Relaxed structures from a DFT study of Zn on In's site at the intrinsic stacking fault on (111) in InSb (F-43m)

They can include metastable forms, forms that only their symmetry keeps from distorting, and reference structures, such as a clean host or a free molecule. Many lattices were held, and may come from another functional. Learned potentials proposed many of the starting structures, and made any amorphous part.

A periodic cell with the fault and a point defect at one site (59 In, 60 Sb and 1 Zn atoms, charge -1), relaxed in r2SCAN:
120
Lattice="13.928 -8.0413 0 0 16.0826 0 0 0 18.9736" pbc="T T T"
Sb 6.963 -4.016 2.835
Sb 11.61 -4.022 2.836
Sb 0.003 0.002 2.829
Sb 4.642 0.003 2.833
Sb 9.282 0.002 2.829
Sb 2.323 4.019 2.833
Sb 6.961 4.019 2.833
Sb 11.602 4.019 2.836
Sb 0.003 8.039 2.835
Sb 4.642 8.038 2.829
Sb 9.282 8.039 2.836
Sb 2.321 12.066 2.836
In 9.285 -5.361 3.782
In 2.323 -1.335 3.792
In 6.962 -1.335 3.792
In 11.604 -1.339 3.781
In 0.005 2.679 3.792
In 4.643 2.681 3.794
In 9.279 2.68 3.792
In 2.325 6.697 3.792
In 6.96 6.697 3.792
In 11.609 6.703 3.781
In 0 10.722 3.782
In 4.643 10.719 3.781
Sb 9.285 -5.361 6.626
Sb 2.323 -1.325 6.635
Sb 6.961 -1.324 6.636
Sb 11.606 -1.341 6.625
Sb 0.014 2.675 6.635
Sb 4.642 2.68 6.629
Sb 9.269 2.675 6.636
Sb 2.333 6.691 6.635
Sb 6.951 6.691 6.635
Sb 11.605 6.701 6.625
Sb -0.001 10.722 6.626
Sb 4.642 10.722 6.625
In 11.612 -6.698 7.577
In 4.643 -2.678 7.583
In 9.28 -2.677 7.577
In 2.333 1.348 7.641
In 6.95 1.348 7.643
In 11.601 1.343 7.577
In 4.642 5.346 7.642
In 0.001 5.36 7.583
In 9.283 5.36 7.583
In 2.321 9.376 7.577
In 6.963 9.376 7.577
In 0.005 13.406 7.577
Sb 11.62 -6.694 10.432
Sb 4.642 -2.668 10.436
Sb 9.27 -2.669 10.432
Sb 11.588 1.347 10.432
Sb 0.01 5.355 10.436
Sb 9.274 5.355 10.436
Sb 2.322 9.365 10.432
Sb 6.96 9.364 10.432
Sb 0.012 13.412 10.432
Sb 2.46 1.421 10.482
Sb 6.817 1.425 10.484
Sb 4.641 5.197 10.482
In 2.326 -1.275 11.354
In 6.956 -1.273 11.354
In 11.61 -1.344 11.367
In 0.057 2.652 11.354
Zn 4.634 2.682 11.375
In 9.222 2.652 11.354
In 13.925 2.68 11.371
In 2.374 6.663 11.354
In 6.908 6.662 11.354
In 11.6 6.698 11.367
In 4.641 10.727 11.367
In 9.282 10.722 11.371
Sb 4.642 2.681 14.059
Sb 9.285 -5.36 14.231
Sb 2.322 -1.324 14.22
Sb 6.963 -1.324 14.22
Sb 11.607 -1.34 14.228
Sb 0.014 2.673 14.22
Sb 9.272 2.674 14.22
Sb 2.335 6.693 14.22
Sb 6.951 6.693 14.22
Sb 11.606 6.701 14.228
Sb 0 10.722 14.231
Sb 4.643 10.723 14.228
In 2.377 1.373 15.148
In 6.909 1.373 15.147
In 4.643 5.298 15.148
In 11.617 -6.697 15.168
In 4.643 -2.671 15.159
In 9.277 -2.673 15.168
In 11.597 1.345 15.168
In 0.008 5.357 15.159
In 9.277 5.357 15.159
In 2.323 9.371 15.168
In 6.963 9.372 15.169
In 0.009 13.409 15.168
Sb 11.607 -6.701 18.017
Sb 4.642 -2.676 18.01
Sb 9.285 -2.68 18.017
Sb 2.328 1.345 18.001
Sb 6.956 1.345 18
Sb 11.606 1.34 18.017
Sb 0.003 5.359 18.01
Sb 4.642 5.353 18.001
Sb 9.282 5.359 18.01
Sb 2.322 9.382 18.017
Sb 6.963 9.381 18.017
Sb 0 13.403 18.017
In 6.961 -4.018 18.965
In 11.61 -4.019 18.965
In 0.009 0.006 18.957
In 4.643 0.005 18.965
In 9.276 0.006 18.957
In 2.325 4.019 18.965
In 6.96 4.019 18.964
In 11.603 4.022 18.965
In 0.001 8.038 18.964
In 4.643 8.031 18.957
In 9.285 8.038 18.965
In 2.324 12.065 18.965

A periodic cell with the fault and a point defect at one site (59 In, 60 Sb and 1 Zn atoms, charge -1), relaxed in r2SCAN:
120
Lattice="13.928 -8.0413 0 0 16.0826 0 0 0 18.9736" pbc="T T T"
In 11.612 -4.023 0.006
In 0.001 0.001 0.012
In 4.641 0.001 0.012
In 2.321 4.019 0.012
In 6.959 4.018 0.006
In 2.321 12.069 0.006
Sb 6.962 -4.018 2.837
Sb 11.62 -4.029 2.848
Sb 0.011 0.007 2.849
Sb 4.63 0.007 2.849
Sb 9.281 0 2.837
Sb 2.321 4.007 2.849
Sb 6.949 4.012 2.848
Sb 11.608 4.024 2.838
Sb 0.001 8.039 2.837
Sb 4.64 8.038 2.838
Sb 9.288 8.042 2.837
Sb 2.321 12.079 2.848
In 9.286 -5.356 3.783
In 6.952 -1.333 3.788
In 11.604 -1.343 3.783
In 0.006 2.677 3.85
In 9.284 2.685 3.784
In 2.32 6.689 3.788
In 6.966 6.698 3.784
In 11.617 6.708 3.788
In 0.004 10.722 3.783
In 4.638 10.721 3.783
In 2.321 -1.333 3.85
In 4.637 2.678 3.851
Sb 9.301 -5.368 6.627
Sb 11.62 -1.351 6.627
Sb 6.952 -1.335 6.63
Sb 9.268 2.673 6.627
Sb 2.32 6.689 6.63
Sb 6.948 6.691 6.627
Sb 11.615 6.707 6.63
Sb 0.001 10.74 6.627
Sb 4.64 10.74 6.627
Sb 2.32 -1.176 6.68
Sb 0.139 2.6 6.679
Sb 4.5 2.598 6.68
In 11.666 -6.675 7.548
In 4.589 -2.641 7.547
In 6.903 1.367 7.548
In 0.007 5.296 7.548
In 4.635 5.296 7.548
In 0.052 13.442 7.547
In 9.28 -2.678 7.559
Zn 2.318 1.342 7.563
In 11.606 1.34 7.565
In 9.288 5.363 7.559
In 2.321 9.377 7.559
In 6.963 9.382 7.564
Sb 2.321 1.34 10.253
Sb 11.62 -6.694 10.414
Sb 4.628 -2.672 10.413
Sb 9.283 -2.68 10.419
Sb 6.949 1.347 10.414
Sb 11.606 1.341 10.424
Sb 0 5.345 10.414
Sb 4.641 5.345 10.414
Sb 9.286 5.362 10.42
Sb 2.32 9.38 10.419
Sb 6.963 9.381 10.424
Sb 0.012 13.411 10.413
In 2.32 -1.277 11.348
In 0.054 2.648 11.348
In 4.586 2.648 11.348
In 9.294 -5.364 11.366
In 6.955 -1.336 11.358
In 11.613 -1.347 11.366
In 9.274 2.677 11.367
In 2.32 6.692 11.358
In 6.954 6.693 11.367
In 11.613 6.705 11.358
In 0.001 10.732 11.367
In 4.64 10.732 11.366
Sb 9.289 -5.362 14.227
Sb 2.321 -1.33 14.213
Sb 6.965 -1.34 14.221
Sb 11.609 -1.342 14.227
Sb 0.009 2.676 14.214
Sb 4.634 2.676 14.214
Sb 9.282 2.679 14.227
Sb 2.322 6.702 14.221
Sb 6.961 6.7 14.227
Sb 11.606 6.701 14.222
Sb 0.001 10.726 14.227
Sb 4.642 10.725 14.227
In 11.616 -6.7 15.172
In 4.638 -2.673 15.172
In 9.286 -2.68 15.177
In 2.322 1.341 15.187
In 6.956 1.341 15.172
In 11.607 1.341 15.175
In 0.004 5.354 15.172
In 4.64 5.353 15.172
In 9.286 5.361 15.177
In 2.322 9.382 15.177
In 6.964 9.382 15.174
In 0.005 13.41 15.172
Sb 11.611 -6.702 18.02
Sb 4.641 -2.676 18.019
Sb 9.289 -2.682 18.024
Sb 2.321 1.34 18.03
Sb 6.959 1.34 18.02
Sb 11.606 1.34 18.02
Sb 0.003 5.358 18.02
Sb 4.639 5.358 18.02
Sb 9.282 5.359 18.024
Sb 2.321 9.386 18.024
Sb 6.964 9.382 18.02
Sb 0.001 13.407 18.02
In 6.962 -4.019 18.97
In 9.283 0.001 18.97
In 11.609 4.023 18.97
In 0 8.039 18.97
In 4.642 8.039 18.97
In 9.288 8.043 18.97

A periodic cell with the fault and a point defect at one site (59 In, 60 Sb and 1 Zn atoms, charge -1), relaxed in r2SCAN:
120
Lattice="13.928 -8.0413 0 0 16.0826 0 0 0 18.9736" pbc="T T T"
Sb 6.962 -4.019 2.827
Sb 11.608 -4.022 2.826
Sb 0.005 0.003 2.809
Sb 4.635 0.004 2.809
Sb 9.283 0 2.828
Sb 2.32 4.013 2.81
Sb 6.96 4.019 2.826
Sb 11.606 4.022 2.828
Sb 0 8.04 2.827
Sb 4.641 8.04 2.828
Sb 9.285 8.041 2.827
Sb 2.32 12.065 2.826
In 9.286 -5.36 3.776
In 2.32 -1.334 3.774
In 6.953 -1.334 3.77
In 11.606 -1.342 3.776
In 0.004 2.677 3.774
In 4.637 2.678 3.774
In 9.283 2.682 3.776
In 2.321 6.69 3.77
In 6.963 6.699 3.776
In 11.615 6.707 3.77
In 0.001 10.723 3.776
In 4.64 10.723 3.776
Sb 9.287 -5.362 6.623
Sb 2.32 -1.336 6.62
Sb 6.957 -1.337 6.619
Sb 11.607 -1.342 6.623
Sb 0.002 2.678 6.62
Sb 4.638 2.678 6.62
Sb 9.282 2.679 6.623
Sb 2.32 6.694 6.619
Sb 6.961 6.699 6.623
Sb 11.611 6.704 6.619
Sb 0 10.724 6.623
Sb 4.641 10.724 6.623
In 11.611 -6.699 7.585
In 4.637 -2.677 7.585
In 9.28 -2.678 7.573
In 2.32 1.34 7.589
In 6.958 1.343 7.585
In 11.606 1.34 7.576
In 0 5.355 7.585
In 4.641 5.355 7.585
In 9.288 5.363 7.574
In 2.32 9.377 7.574
In 6.963 9.382 7.576
In 0.004 13.406 7.585
Sb 11.619 -6.695 10.44
Sb 4.628 -2.67 10.44
Sb 9.281 -2.679 10.429
Sb 2.321 1.34 10.435
Sb 6.948 1.346 10.44
Sb 11.605 1.34 10.431
Sb 0.001 5.345 10.44
Sb 4.639 5.345 10.44
Sb 9.287 5.362 10.429
Sb 2.32 9.378 10.429
Sb 6.962 9.381 10.431
Sb 0.011 13.412 10.44
In 9.288 -5.362 11.383
In 6.958 -1.339 11.391
In 11.609 -1.345 11.383
In 0.011 2.672 11.448
In 9.278 2.679 11.383
In 2.319 6.697 11.391
In 6.958 6.697 11.383
In 11.608 6.703 11.391
In 0 10.727 11.383
In 4.639 10.727 11.383
In 2.319 -1.326 11.45
In 4.629 2.673 11.45
Sb 9.299 -5.365 14.238
Sb 6.949 -1.332 14.245
Sb 11.617 -1.35 14.238
Sb 9.268 2.676 14.238
Sb 2.321 6.686 14.245
Sb 6.951 6.692 14.238
Sb 11.619 6.709 14.244
Sb 0.003 10.738 14.238
Sb 4.637 10.739 14.238
Sb 2.319 -1.171 14.293
Sb 0.137 2.601 14.291
Sb 4.498 2.599 14.293
In 11.664 -6.671 15.156
In 9.277 -2.675 15.168
In 4.585 -2.642 15.155
Zn 2.314 1.347 15.183
In 11.606 1.342 15.17
In 6.903 1.371 15.156
In 0.002 5.297 15.156
In 4.639 5.295 15.156
In 9.292 5.366 15.168
In 2.321 9.373 15.168
In 6.962 9.383 15.17
In 0.056 13.44 15.155
Sb 2.319 1.34 17.851
Sb 11.618 -6.707 18.009
Sb 4.639 -2.666 18.009
Sb 9.286 -2.681 18.017
Sb 6.949 1.335 18.009
Sb 11.606 1.34 18.018
Sb 0.01 5.352 18.01
Sb 4.63 5.352 18.009
Sb 9.282 5.36 18.017
Sb 2.32 9.384 18.017
Sb 6.962 9.382 18.018
Sb 0.001 13.417 18.009
In 0.053 0.031 18.932
In 4.587 0.032 18.932
In 2.32 3.958 18.933
In 6.955 -4.014 18.954
In 11.614 -4.025 18.952
In 9.275 0.004 18.955
In 6.954 4.016 18.952
In 11.614 4.027 18.954
In 0.001 8.031 18.955
In 4.64 8.031 18.955
In 9.293 8.045 18.954
In 2.32 12.072 18.952

A periodic cell with the fault and a point defect at one site (59 In, 60 Sb and 1 Zn atoms, charge -1), relaxed in r2SCAN:
120
Lattice="13.928 -8.0413 0 0 16.0826 0 0 0 18.9736" pbc="T T T"
In 0.011 0.007 0.003
In 9.274 0.007 0.003
In 4.642 8.029 0.003
In 4.643 0.008 0.067
In 2.328 4.017 0.068
In 6.958 4.018 0.07
Sb 6.961 -4.004 2.838
Sb 11.622 -4.027 2.838
Sb 0.012 0.007 2.843
Sb 9.273 0.008 2.842
Sb 11.59 4.014 2.839
Sb 0.013 8.03 2.838
Sb 4.643 8.027 2.843
Sb 9.272 8.03 2.839
Sb 2.324 12.078 2.838
Sb 4.642 0.163 2.895
Sb 2.462 3.938 2.895
Sb 6.817 3.935 2.897
In 9.285 -5.361 3.77
In 2.375 -1.304 3.755
In 6.91 -1.303 3.755
In 11.6 -1.336 3.765
In 0.059 2.709 3.755
Zn 4.637 2.676 3.785
In 9.225 2.71 3.754
In 2.327 6.636 3.755
In 6.959 6.634 3.755
In 11.613 6.705 3.765
In 0 10.721 3.769
In 4.643 10.714 3.765
Sb 4.643 2.68 6.454
Sb 9.285 -5.361 6.618
Sb 2.322 -1.325 6.609
Sb 6.963 -1.326 6.609
Sb 11.609 -1.341 6.614
Sb 0.013 2.674 6.609
Sb 9.272 2.674 6.608
Sb 2.333 6.693 6.609
Sb 6.951 6.693 6.608
Sb 11.603 6.7 6.614
Sb -0.001 10.722 6.617
Sb 4.642 10.725 6.614
In 2.375 1.372 7.539
In 6.91 1.372 7.539
In 4.643 5.299 7.538
In 11.616 -6.698 7.558
In 4.643 -2.669 7.555
In 9.278 -2.673 7.558
In 11.597 1.343 7.559
In 0.009 5.356 7.554
In 9.276 5.356 7.555
In 2.324 9.373 7.558
In 6.962 9.372 7.559
In 0.007 13.41 7.558
Sb 11.609 -6.7 10.419
Sb 4.642 -2.68 10.416
Sb 9.283 -2.678 10.419
Sb 2.329 1.345 10.405
Sb 6.956 1.345 10.405
Sb 11.604 1.341 10.42
Sb 0 5.361 10.416
Sb 4.643 5.352 10.405
Sb 9.285 5.361 10.417
Sb 2.322 9.379 10.419
Sb 6.963 9.379 10.42
Sb 0.001 13.405 10.419
In 9.284 -5.361 11.373
In 2.323 -1.332 11.371
In 6.96 -1.332 11.371
In 11.608 -1.341 11.376
In 0.008 2.679 11.371
In 4.642 2.68 11.384
In 9.276 2.679 11.371
In 2.326 6.695 11.37
In 6.958 6.694 11.371
In 11.605 6.701 11.377
In -0.001 10.722 11.373
In 4.642 10.723 11.376
Sb 9.286 -5.36 14.231
Sb 2.322 -1.335 14.23
Sb 6.964 -1.334 14.23
Sb 11.612 -1.342 14.235
Sb 0.005 2.679 14.23
Sb 4.643 2.681 14.238
Sb 9.282 2.679 14.23
Sb 2.326 6.699 14.23
Sb 6.961 6.699 14.23
Sb 11.602 6.699 14.235
Sb 0.001 10.723 14.231
Sb 4.643 10.728 14.235
In 11.61 -6.7 15.182
In 4.644 -2.672 15.191
In 9.285 -2.678 15.182
In 2.324 1.342 15.197
In 6.963 1.343 15.198
In 11.606 1.341 15.182
In 0.008 5.358 15.192
In 4.644 5.359 15.198
In 9.279 5.358 15.192
In 2.323 9.38 15.182
In 6.964 9.381 15.182
In 0.002 13.405 15.182
Sb 11.61 -6.701 18.026
Sb 4.643 -2.662 18.036
Sb 9.284 -2.677 18.025
Sb 2.333 1.348 18.037
Sb 6.951 1.348 18.038
Sb 11.603 1.341 18.026
Sb 4.643 5.347 18.038
Sb 0.016 5.352 18.037
Sb 9.269 5.352 18.037
Sb 2.323 9.379 18.025
Sb 6.962 9.379 18.026
Sb 0.002 13.406 18.026
In 11.609 -4.016 18.971
In 13.925 -0.003 18.971
In 11.605 4.026 18.972
In 9.288 8.038 18.972
In 2.326 12.062 18.971
In 6.96 12.062 18.971

A periodic cell with the fault and a point defect at one site (59 In, 60 Sb and 1 Zn atoms, charge -1), relaxed in r2SCAN:
120
Lattice="13.928 -8.0413 0 0 16.0826 0 0 0 18.9736" pbc="T T T"
Sb -0.001 0 2.65
Sb 6.965 -4.022 2.829
Sb 11.617 -4.03 2.821
Sb 4.628 -0.006 2.821
Sb 9.284 0 2.831
Sb 2.309 4.012 2.821
Sb 6.961 4.019 2.829
Sb 11.607 4.035 2.82
Sb -0.001 8.044 2.829
Sb 4.641 8.041 2.831
Sb 9.298 8.035 2.821
Sb 2.318 12.076 2.82
In 2.264 -1.308 3.74
In -0.001 2.616 3.741
In 11.662 6.734 3.741
In 9.294 -5.366 3.763
In 11.608 -1.35 3.766
In 6.954 -1.337 3.766
In 4.633 2.675 3.763
In 9.293 2.687 3.766
In 2.319 6.691 3.766
In 6.973 6.705 3.766
In -0.001 10.732 3.763
In 4.634 10.728 3.766
Sb 9.288 -5.364 6.613
Sb 2.313 -1.336 6.596
Sb 6.962 -1.34 6.616
Sb 11.606 -1.342 6.616
Sb -0.001 2.671 6.597
Sb 4.638 2.678 6.614
Sb 9.286 2.681 6.616
Sb 2.32 6.699 6.616
Sb 6.964 6.701 6.616
Sb 11.613 6.705 6.596
Sb -0.001 10.725 6.614
Sb 4.64 10.722 6.616
In 11.612 -6.705 7.569
In 4.632 -2.675 7.561
In 9.284 -2.684 7.569
In 2.315 1.337 7.569
In 6.962 1.342 7.569
In 11.609 1.34 7.57
In -0.001 5.349 7.561
In 4.643 5.358 7.57
In 9.295 5.366 7.561
In 2.318 9.382 7.569
In 6.965 9.384 7.569
In 0 13.408 7.569
Sb 11.608 -6.703 10.426
Sb 4.636 -2.678 10.421
Sb 9.283 -2.684 10.428
Sb 2.318 1.338 10.426
Sb 6.961 1.342 10.428
Sb 11.608 1.34 10.428
Sb -0.001 5.354 10.421
Sb 4.642 5.358 10.428
Sb 9.289 5.363 10.421
Sb 2.317 9.382 10.428
Sb 6.964 9.383 10.428
Sb -0.001 13.404 10.426
In 13.926 -5.365 11.394
In 6.96 -1.342 11.382
In 11.607 -1.343 11.382
In 4.636 2.676 11.393
In 9.284 2.682 11.382
In 13.926 2.686 11.393
In 2.318 6.699 11.382
In 6.965 6.699 11.382
In 11.607 6.702 11.395
In 4.64 10.724 11.382
In 9.289 10.718 11.392
In 2.317 14.743 11.395
Sb 9.298 -5.369 14.248
Sb 2.308 -1.333 14.246
Sb 6.959 -1.34 14.237
Sb 11.608 -1.344 14.237
Sb 0 2.666 14.246
Sb 4.628 2.672 14.248
Sb 9.287 2.684 14.237
Sb 2.319 6.697 14.237
Sb 6.967 6.701 14.237
Sb 11.618 6.708 14.246
Sb 0 10.738 14.249
Sb 4.64 10.725 14.237
In 11.612 -6.704 15.248
In 4.63 -2.673 15.19
In 9.281 -2.683 15.185
In 6.963 1.345 15.185
In 11.611 1.339 15.185
In -0.001 5.348 15.19
In 4.646 5.358 15.185
In 9.297 5.368 15.19
In 2.317 9.38 15.185
In 6.964 9.386 15.185
In 2.315 1.337 15.25
In 0 13.41 15.252
Sb 4.628 -2.673 18.032
Sb 9.296 -2.69 18.028
Sb 6.947 1.335 18.028
Sb 11.608 1.357 18.028
Sb -0.001 5.346 18.032
Sb 4.629 5.351 18.028
Sb 9.297 5.368 18.033
Sb 2.317 9.399 18.028
Sb 6.977 9.376 18.028
Sb 11.742 -6.779 18.079
Sb 2.179 1.259 18.08
Sb 13.926 5.528 18.082
In 11.61 -4.084 18.944
In 4.582 0.029 18.944
In 2.316 3.955 18.943
In 11.662 4.058 18.943
In 9.342 8.07 18.944
In 2.265 12.1 18.943
Zn 13.921 -8.033 18.956
In 6.956 -4.016 18.956
In 9.284 0.001 18.96
In 6.97 4.025 18.956
In -0.001 8.034 18.956
In 4.641 8.042 18.96
